Relaxed structures from a DFT study of Zn on Ge's site at the 30° Shockley partial in Ge (Fd-3m)

They can include metastable forms and reference structures, such as a clean host or a free molecule. Learned potentials proposed many of the starting structures, and made any amorphous part.

The defect in the dipole's cell (Ge575Zn), relaxed in r2SCAN:
576
Lattice="21.4749 -19.7064 0.976 20.3655 19.7064 -0.8394 0 0 16.0607" pbc="T T T"
Ge 12.505 9.425 -0.335
Ge 28.77 10.25 -0.283
Ge 17.219 6.145 -0.164
Ge 26.493 6.96 -0.194
Ge 19.518 9.418 -0.152
Ge 26.469 9.412 -0.203
Ge 14.844 10.24 -0.214
Ge 14.865 12.712 -0.188
Ge 21.944 2.859 -0.057
Ge 17.277 3.685 -0.095
Ge 24.248 3.681 -0.085
Ge 24.187 6.138 -0.142
Ge 19.541 6.957 -0.137
Ge 21.839 10.232 -0.15
Ge 21.846 12.693 -0.118
Ge 17.206 13.518 -0.124
Ge 24.162 13.512 -0.148
Ge 24.202 15.971 -0.078
Ge 17.274 15.983 -0.04
Ge 19.614 16.805 -0.024
Ge 19.749 -0.417 0.086
Ge 15.198 0.403 0.074
Ge 22.049 0.401 0.061
Ge 12.932 -0.429 0.154
Ge 12.968 -2.902 0.288
Ge 26.911 -2.876 0.26
Ge 29.371 -6.953 0.426
Zn 31.695 -3.574 0.4
Ge 10.745 -6.303 0.46
Ge 31.661 -6.009 0.537
Ge 10.738 -3.895 0.457
Ge 8.407 -7.023 0.581
Ge 6.138 -2.895 0.698
Ge 33.975 -2.846 0.925
Ge 6.203 -0.409 0.874
Ge 3.945 0.429 0.977
Ge 41.293 -0.428 1.113
Ge 39.005 0.413 1.18
Ge 4.232 2.888 1.206
Ge 6.6 3.69 1.282
Ge 34.311 -0.419 1.379
Ge 6.648 6.157 1.37
Ge 34.565 3.76 1.502
Ge 34.586 6.201 1.545
Ge 8.995 6.945 1.582
Ge 32.263 2.977 1.719
Ge 13.707 6.136 1.746
Ge 29.959 7.006 1.672
Ge 29.942 9.447 1.694
Ge 11.349 10.273 1.652
Ge 9.597 -0.653 1.792
Ge 11.431 2.811 1.752
Ge 13.752 3.67 1.832
Ge 27.666 6.152 1.8
Ge 16.035 6.959 1.827
Ge 16.02 9.425 1.806
Ge 25.309 10.225 1.814
Ge 25.308 12.678 1.84
Ge 18.456 2.862 1.937
Ge 25.422 2.862 1.921
Ge 20.77 3.678 1.94
Ge 27.716 3.696 1.854
Ge 20.709 6.137 1.879
Ge 23.023 6.952 1.867
Ge 22.997 9.409 1.854
Ge 18.35 10.237 1.852
Ge 18.366 12.701 1.885
Ge 20.693 13.517 1.899
Ge 30.104 -0.431 2.012
Ge 25.562 0.403 2.01
Ge 20.75 15.977 1.979
Ge 23.071 16.807 1.953
Ge 16.286 -0.42 2.134
Ge 23.26 -0.418 2.058
Ge 11.745 0.384 2.134
Ge 18.587 0.406 2.091
Ge 18.765 -16.819 2.201
Ge 21.085 -15.987 2.176
Ge 21.073 -3.688 2.209
Ge 16.421 -2.878 2.227
Ge 23.387 -2.875 2.212
Ge 21.141 -13.527 2.255
Ge 16.527 -12.69 2.312
Ge 23.466 -12.707 2.267
Ge 16.528 -10.238 2.337
Ge 23.486 -10.244 2.301
Ge 18.839 -9.42 2.298
Ge 25.814 -9.428 2.344
Ge 18.817 -6.964 2.283
Ge 25.815 -6.961 2.323
Ge 14.172 -6.167 2.349
Ge 21.131 -6.147 2.271
Ge 14.127 -3.711 2.292
Ge 28.116 -3.659 2.325
Ge 30.451 -2.863 2.322
Ge 32.257 0.615 2.346
Ge 28.141 -6.133 2.389
Ge 9.579 -3.01 2.432
Ge 30.495 -10.275 2.508
Ge 11.896 -9.463 2.458
Ge 11.88 -7.023 2.479
Ge 32.824 -6.954 2.536
Ge 7.251 -6.219 2.608
Ge 7.274 -3.779 2.651
Ge 35.172 -6.154 2.783
Ge 7.576 0.377 2.8
Ge 35.253 -3.679 2.853
Ge 37.613 -2.902 2.965
Ge 2.831 -0.426 2.976
Ge 0.545 0.416 3.042
Ge 37.898 -0.441 3.185
Ge 35.646 0.414 3.293
Ge 7.799 2.825 3.271
Ge 35.705 2.891 3.463
Ge 10.174 6.082 3.624
Ge 33.431 7.007 3.571
Ge 10.17 3.585 3.687
Ge 31.103 3.874 3.689
Ge 31.094 6.283 3.69
Ge 12.51 6.934 3.73
Ge 12.511 9.417 3.681
Ge 28.786 10.235 3.732
Ge 26.505 6.965 3.817
Ge 26.475 9.418 3.81
Ge 14.845 10.242 3.803
Ge 14.861 12.718 3.823
Ge 14.946 2.854 3.883
Ge 28.87 2.888 3.862
Ge 17.269 3.678 3.922
Ge 24.255 3.68 3.926
Ge 17.212 6.14 3.852
Ge 24.197 6.138 3.871
Ge 19.535 6.955 3.878
Ge 19.518 9.417 3.861
Ge 21.838 10.233 3.864
Ge 21.853 12.695 3.894
Ge 17.204 13.516 3.898
Ge 24.172 13.514 3.865
Ge 24.223 15.974 3.932
Ge 28.919 0.416 3.982
Ge 21.951 2.861 3.956
Ge 17.277 15.979 3.991
Ge 19.61 16.806 4.005
Ge 19.796 -0.414 4.088
Ge 26.653 -0.418 4.071
Ge 15.072 0.4 4.122
Ge 22.096 0.404 4.062
Ge 22.22 -16.817 4.178
Ge 17.638 -15.977 4.232
Ge 24.558 -15.986 4.197
Ge 17.595 -3.695 4.234
Ge 24.559 -3.692 4.25
Ge 19.898 -2.872 4.206
Ge 12.764 -0.455 4.232
Ge 17.676 -13.521 4.301
Ge 24.622 -13.523 4.279
Ge 19.99 -12.7 4.271
Ge 26.961 -12.709 4.343
Ge 19.998 -10.241 4.302
Ge 22.317 -9.424 4.304
Ge 15.346 -6.973 4.345
Ge 22.299 -6.965 4.289
Ge 17.653 -6.152 4.292
Ge 24.62 -6.152 4.312
Ge 12.969 -2.904 4.309
Ge 26.872 -2.87 4.279
Ge 13.068 -10.266 4.435
Ge 26.991 -10.238 4.366
Ge 15.368 -9.425 4.355
Ge 29.344 -6.935 4.428
Ge 31.671 -3.582 4.441
Ge 29.329 -9.421 4.486
Ge 10.698 -6.175 4.484
Ge 31.687 -6.082 4.524
Ge 10.681 -3.711 4.489
Ge 8.403 -7.023 4.598
Ge 6.182 -2.925 4.703
Ge 6.4 -0.458 4.821
Ge 34.074 -2.868 4.867
Ge 4.098 0.409 4.941
Ge 32.315 0.627 4.917
Ge 41.231 -0.427 5.176
Ge 4.255 2.879 5.209
Ge 34.453 -0.434 5.261
Ge 38.944 0.414 5.253
Ge 6.615 3.683 5.277
Ge 6.658 6.154 5.374
Ge 34.585 3.775 5.485
Ge 32.292 2.978 5.599
Ge 34.592 6.211 5.556
Ge 9.002 6.945 5.59
Ge 29.955 7.011 5.737
Ge 29.942 9.45 5.735
Ge 11.347 10.276 5.657
Ge 11.401 2.793 5.783
Ge 13.698 6.121 5.768
Ge 27.659 6.159 5.824
Ge 16.028 6.95 5.844
Ge 16.02 9.418 5.819
Ge 25.307 10.223 5.829
Ge 30.268 -0.377 5.912
Ge 18.461 2.863 5.948
Ge 25.415 2.866 5.945
Ge 13.735 3.649 5.854
Ge 27.707 3.703 5.866
Ge 20.711 6.138 5.891
Ge 23.024 6.953 5.877
Ge 22.996 9.409 5.867
Ge 18.351 10.23 5.868
Ge 18.372 12.693 5.898
Ge 25.303 12.674 5.861
Ge 20.699 13.514 5.911
Ge 20.772 3.68 5.951
Ge 20.764 15.975 5.99
Ge 23.087 16.808 5.962
Ge 16.323 -0.422 6.098
Ge 23.229 -0.418 6.105
Ge 18.613 0.407 6.072
Ge 25.522 0.407 6.075
Ge 18.756 -16.818 6.227
Ge 21.079 -15.984 6.2
Ge 21.063 -3.689 6.231
Ge 16.424 -2.88 6.233
Ge 23.371 -2.874 6.235
Ge 21.137 -13.523 6.273
Ge 16.532 -12.685 6.322
Ge 23.463 -12.7 6.287
Ge 23.487 -10.236 6.316
Ge 18.839 -9.419 6.315
Ge 18.814 -6.964 6.304
Ge 25.814 -6.953 6.336
Ge 21.126 -6.147 6.29
Ge 14.132 -3.714 6.312
Ge 28.111 -3.656 6.32
Ge 11.573 0.358 6.257
Ge 16.529 -10.235 6.353
Ge 11.896 -9.466 6.446
Ge 25.818 -9.421 6.362
Ge 11.884 -7.028 6.443
Ge 14.177 -6.17 6.357
Ge 28.148 -6.13 6.41
Ge 30.452 -2.813 6.392
Ge 30.494 -10.274 6.523
Ge 32.832 -6.943 6.584
Ge 7.244 -6.224 6.629
Ge 9.547 -2.999 6.579
Ge 7.252 -3.786 6.7
Ge 35.178 -6.158 6.809
Ge 35.217 -3.686 6.904
Ge 2.901 -0.424 6.935
Ge 7.391 0.416 6.923
Ge 37.581 -2.891 6.976
Ge 0.614 0.418 7.013
Ge 37.741 -0.42 7.244
Ge 9.527 -0.647 7.255
Ge 7.763 2.849 7.305
Ge 35.435 0.442 7.365
Ge 35.654 2.91 7.482
Ge 10.164 6.089 7.644
Ge 33.433 7.009 7.586
Ge 10.152 3.594 7.708
Ge 31.16 3.694 7.689
Ge 31.139 6.158 7.697
Ge 12.503 6.941 7.743
Ge 12.508 9.427 7.695
Ge 28.77 10.251 7.747
Ge 26.491 6.964 7.835
Ge 26.468 9.415 7.826
Ge 14.848 10.237 7.816
Ge 14.871 12.708 7.843
Ge 29.082 0.439 7.939
Ge 14.963 2.849 7.895
Ge 28.87 2.888 7.867
Ge 17.277 3.684 7.935
Ge 24.244 3.684 7.944
Ge 17.22 6.145 7.866
Ge 24.185 6.14 7.888
Ge 19.542 6.956 7.893
Ge 19.52 9.417 7.879
Ge 21.84 10.232 7.881
Ge 21.847 12.692 7.913
Ge 17.212 13.515 7.907
Ge 24.163 13.512 7.883
Ge 21.94 2.861 7.972
Ge 17.275 15.979 7.992
Ge 24.208 15.97 7.953
Ge 19.616 16.806 8.008
Ge 19.745 -0.416 8.115
Ge 26.771 -0.412 8.053
Ge 15.199 0.4 8.104
Ge 22.044 0.403 8.09
Ge 22.237 -16.816 8.186
Ge 24.573 -15.987 8.201
Ge 19.883 -2.873 8.224
Ge 12.932 -0.43 8.184
Ge 17.612 -15.986 8.253
Ge 17.663 -13.525 8.319
Ge 24.629 -13.524 8.287
Ge 19.981 -12.705 8.289
Ge 19.998 -10.243 8.318
Ge 22.318 -9.424 8.321
Ge 22.304 -6.962 8.303
Ge 17.64 -6.151 8.309
Ge 24.628 -6.148 8.33
Ge 17.582 -3.693 8.252
Ge 24.571 -3.685 8.256
Ge 12.968 -2.902 8.318
Ge 26.896 -2.867 8.293
Ge 26.968 -12.717 8.353
Ge 26.992 -10.244 8.381
Ge 15.361 -9.43 8.371
Ge 15.334 -6.978 8.363
Ge 13.05 -10.249 8.452
Ge 29.328 -9.426 8.504
Ge 29.331 -6.94 8.456
Ge 10.745 -6.303 8.49
Ge 10.738 -3.895 8.487
Ge 31.664 -3.592 8.492
Ge 8.407 -7.023 8.611
Ge 31.669 -6.089 8.56
Ge 6.142 -2.894 8.728
Ge 34.038 -2.842 8.919
Ge 6.205 -0.409 8.904
Ge 3.948 0.431 9.007
Ge 41.292 -0.427 9.144
Ge 39.005 0.413 9.211
Ge 4.234 2.889 9.237
Ge 6.601 3.692 9.312
Ge 34.264 -0.393 9.389
Ge 6.649 6.16 9.402
Ge 34.563 3.762 9.534
Ge 34.585 6.203 9.576
Ge 8.996 6.946 9.612
Ge 32.258 2.992 9.749
Ge 29.958 7.008 9.702
Ge 29.942 9.448 9.724
Ge 11.346 10.275 9.676
Ge 9.598 -0.654 9.823
Ge 11.432 2.811 9.783
Ge 13.709 6.133 9.774
Ge 27.664 6.158 9.827
Ge 16.021 9.425 9.839
Ge 25.309 10.226 9.845
Ge 25.418 2.865 9.949
Ge 13.753 3.667 9.861
Ge 27.71 3.705 9.88
Ge 20.709 6.137 9.91
Ge 16.035 6.959 9.858
Ge 23.023 6.952 9.898
Ge 22.998 9.409 9.885
Ge 18.351 10.236 9.883
Ge 18.366 12.7 9.919
Ge 25.309 12.678 9.871
Ge 20.694 13.516 9.93
Ge 30.092 -0.399 10.038
Ge 25.552 0.408 10.041
Ge 18.456 2.862 9.967
Ge 20.769 3.678 9.971
Ge 20.756 15.977 10.007
Ge 23.076 16.806 9.981
Ge 23.252 -0.417 10.084
Ge 18.586 0.406 10.122
Ge 18.764 -16.819 10.232
Ge 21.085 -15.987 10.207
Ge 21.066 -3.688 10.237
Ge 23.377 -2.873 10.24
Ge 16.286 -0.421 10.165
Ge 11.746 0.383 10.165
Ge 21.141 -13.526 10.285
Ge 16.526 -12.69 10.343
Ge 23.466 -12.706 10.299
Ge 23.486 -10.243 10.331
Ge 18.838 -9.421 10.328
Ge 18.816 -6.964 10.313
Ge 21.13 -6.147 10.302
Ge 14.126 -3.711 10.324
Ge 28.089 -3.674 10.348
Ge 16.419 -2.878 10.259
Ge 16.527 -10.238 10.368
Ge 25.815 -9.428 10.378
Ge 25.806 -6.962 10.356
Ge 14.172 -6.166 10.38
Ge 28.136 -6.142 10.441
Ge 30.414 -2.825 10.428
Ge 32.241 0.637 10.395
Ge 30.492 -10.273 10.545
Ge 11.895 -9.461 10.489
Ge 11.88 -7.022 10.51
Ge 9.58 -3.01 10.463
Ge 32.833 -6.941 10.616
Ge 7.251 -6.219 10.638
Ge 7.275 -3.779 10.682
Ge 35.185 -6.164 10.82
Ge 7.577 0.377 10.831
Ge 35.224 -3.696 10.924
Ge 37.599 -2.902 10.984
Ge 2.832 -0.426 11.006
Ge 0.546 0.416 11.072
Ge 37.889 -0.443 11.212
Ge 35.627 0.389 11.325
Ge 7.799 2.825 11.302
Ge 35.696 2.877 11.489
Ge 33.43 7.009 11.602
Ge 10.17 3.585 11.716
Ge 31.101 3.878 11.724
Ge 10.173 6.082 11.655
Ge 31.093 6.286 11.721
Ge 12.511 9.416 11.709
Ge 12.509 6.933 11.754
Ge 26.505 6.965 11.848
Ge 26.475 9.417 11.842
Ge 14.844 10.244 11.835
Ge 28.786 10.235 11.763
Ge 14.947 2.853 11.914
Ge 28.864 2.896 11.882
Ge 17.212 6.14 11.883
Ge 24.198 6.138 11.902
Ge 19.535 6.955 11.909
Ge 19.517 9.417 11.893
Ge 21.839 10.233 11.895
Ge 14.857 12.719 11.875
Ge 21.853 12.695 11.925
Ge 17.202 13.518 11.929
Ge 24.172 13.513 11.895
Ge 28.899 0.432 12.009
Ge 21.951 2.861 11.987
Ge 17.269 3.677 11.954
Ge 24.255 3.68 11.959
Ge 17.273 15.981 12.016
Ge 24.223 15.974 11.962
Ge 19.608 16.805 12.026
Ge 19.796 -0.414 12.118
Ge 26.64 -0.417 12.097
Ge 22.096 0.404 12.095
Ge 22.22 -16.817 12.208
Ge 24.558 -15.986 12.228
Ge 19.898 -2.872 12.237
Ge 15.073 0.4 12.153
Ge 17.631 -15.985 12.263
Ge 17.672 -13.526 12.331
Ge 24.622 -13.523 12.31
Ge 19.987 -12.704 12.302
Ge 19.997 -10.243 12.332
Ge 22.316 -9.426 12.335
Ge 22.299 -6.965 12.319
Ge 17.653 -6.151 12.323
Ge 24.621 -6.153 12.35
Ge 17.595 -3.695 12.265
Ge 24.556 -3.692 12.268
Ge 12.969 -2.903 12.341
Ge 26.866 -2.868 12.314
Ge 12.764 -0.455 12.263
Ge 26.96 -12.71 12.375
Ge 26.99 -10.239 12.401
Ge 15.368 -9.424 12.385
Ge 15.346 -6.972 12.375
Ge 13.068 -10.265 12.465
Ge 29.328 -9.423 12.525
Ge 29.34 -6.937 12.48
Ge 10.698 -6.175 12.515
Ge 10.681 -3.711 12.521
Ge 31.646 -3.578 12.526
Ge 8.403 -7.023 12.629
Ge 31.678 -6.08 12.593
Ge 6.182 -2.926 12.734
Ge 34.057 -2.876 12.94
Ge 6.4 -0.458 12.851
Ge 4.097 0.408 12.971
Ge 32.294 0.621 12.966
Ge 41.228 -0.429 13.202
Ge 4.254 2.877 13.24
Ge 34.437 -0.437 13.305
Ge 38.939 0.411 13.284
Ge 6.614 3.681 13.307
Ge 6.657 6.151 13.405
Ge 34.583 3.771 13.515
Ge 32.29 2.976 13.632
Ge 34.592 6.208 13.584
Ge 9 6.943 13.621
Ge 11.348 10.27 13.683
Ge 11.4 2.794 13.813
Ge 13.696 6.124 13.797
Ge 29.955 7.011 13.77
Ge 29.942 9.45 13.766
Ge 30.233 -0.4 13.913
Ge 13.734 3.651 13.883
Ge 27.71 3.7 13.898
Ge 20.712 6.138 13.922
Ge 27.66 6.155 13.854
Ge 16.028 6.951 13.874
Ge 23.025 6.952 13.908
Ge 16.017 9.419 13.852
Ge 22.996 9.408 13.898
Ge 18.349 10.232 13.898
Ge 25.308 10.222 13.86
Ge 18.369 12.696 13.93
Ge 25.303 12.673 13.892
Ge 20.697 13.514 13.941
Ge 18.462 2.863 13.979
Ge 25.417 2.863 13.975
Ge 20.773 3.679 13.983
Ge 20.759 15.975 14.016
Ge 23.083 16.807 13.989
Ge 16.324 -0.421 14.13
Ge 23.232 -0.419 14.137
Ge 18.615 0.407 14.104
Ge 25.525 0.406 14.112
Ge 21.077 -15.986 14.229
Ge 18.754 -16.82 14.255
Ge 21.137 -13.525 14.303
Ge 23.461 -12.701 14.317
Ge 23.487 -10.237 14.347
Ge 18.84 -9.42 14.345
Ge 18.816 -6.963 14.334
Ge 21.129 -6.148 14.321
Ge 14.134 -3.714 14.344
Ge 21.069 -3.689 14.259
Ge 28.129 -3.637 14.332
Ge 16.426 -2.879 14.264
Ge 23.381 -2.876 14.263
Ge 11.572 0.358 14.288
Ge 16.532 -12.687 14.352
Ge 16.529 -10.235 14.383
Ge 25.817 -9.42 14.397
Ge 25.824 -6.95 14.371
Ge 14.178 -6.17 14.388
Ge 11.896 -9.466 14.477
Ge 11.885 -7.028 14.474
Ge 28.154 -6.117 14.462
Ge 30.45 -2.791 14.491
Ge 30.494 -10.278 14.561
Ge 9.545 -2.999 14.611
Ge 32.813 -6.956 14.66
Ge 7.243 -6.224 14.66
Ge 7.251 -3.787 14.731
Ge 35.159 -6.147 14.848
Ge 35.215 -3.672 14.993
Ge 37.58 -2.893 14.999
Ge 2.9 -0.425 14.964
Ge 0.61 0.414 15.042
Ge 7.39 0.415 14.954
Ge 9.527 -0.647 15.285
Ge 37.741 -0.424 15.273
Ge 7.763 2.849 15.336
Ge 35.435 0.443 15.407
Ge 35.657 2.909 15.51
Ge 33.434 7.007 15.616
Ge 10.151 3.594 15.739
Ge 31.16 3.691 15.724
Ge 10.164 6.088 15.675
Ge 31.14 6.155 15.729
Ge 12.502 6.941 15.774
Ge 14.961 2.853 15.926
Ge 28.872 2.879 15.899
Ge 29.096 0.43 15.973
Ge 26.783 -0.419 16.086
Ge 22.233 -16.82 16.216
Ge 24.569 -15.992 16.231
Ge 17.613 -15.986 16.282
Ge 17.665 -13.525 16.349
Ge 24.625 -13.531 16.318
Ge 19.982 -12.704 16.319
Ge 19.999 -10.243 16.348
Ge 22.308 -6.962 16.334
Ge 17.642 -6.151 16.339
Ge 17.587 -3.693 16.282
Ge 24.583 -3.683 16.287
Ge 19.891 -2.874 16.254
Ge 26.962 -12.726 16.383
Ge 26.988 -10.256 16.412
Ge 15.362 -9.431 16.401
Ge 22.319 -9.423 16.351
Ge 15.335 -6.978 16.393
Ge 24.63 -6.146 16.361
Ge 13.052 -10.25 16.481
Ge 29.315 -9.431 16.535
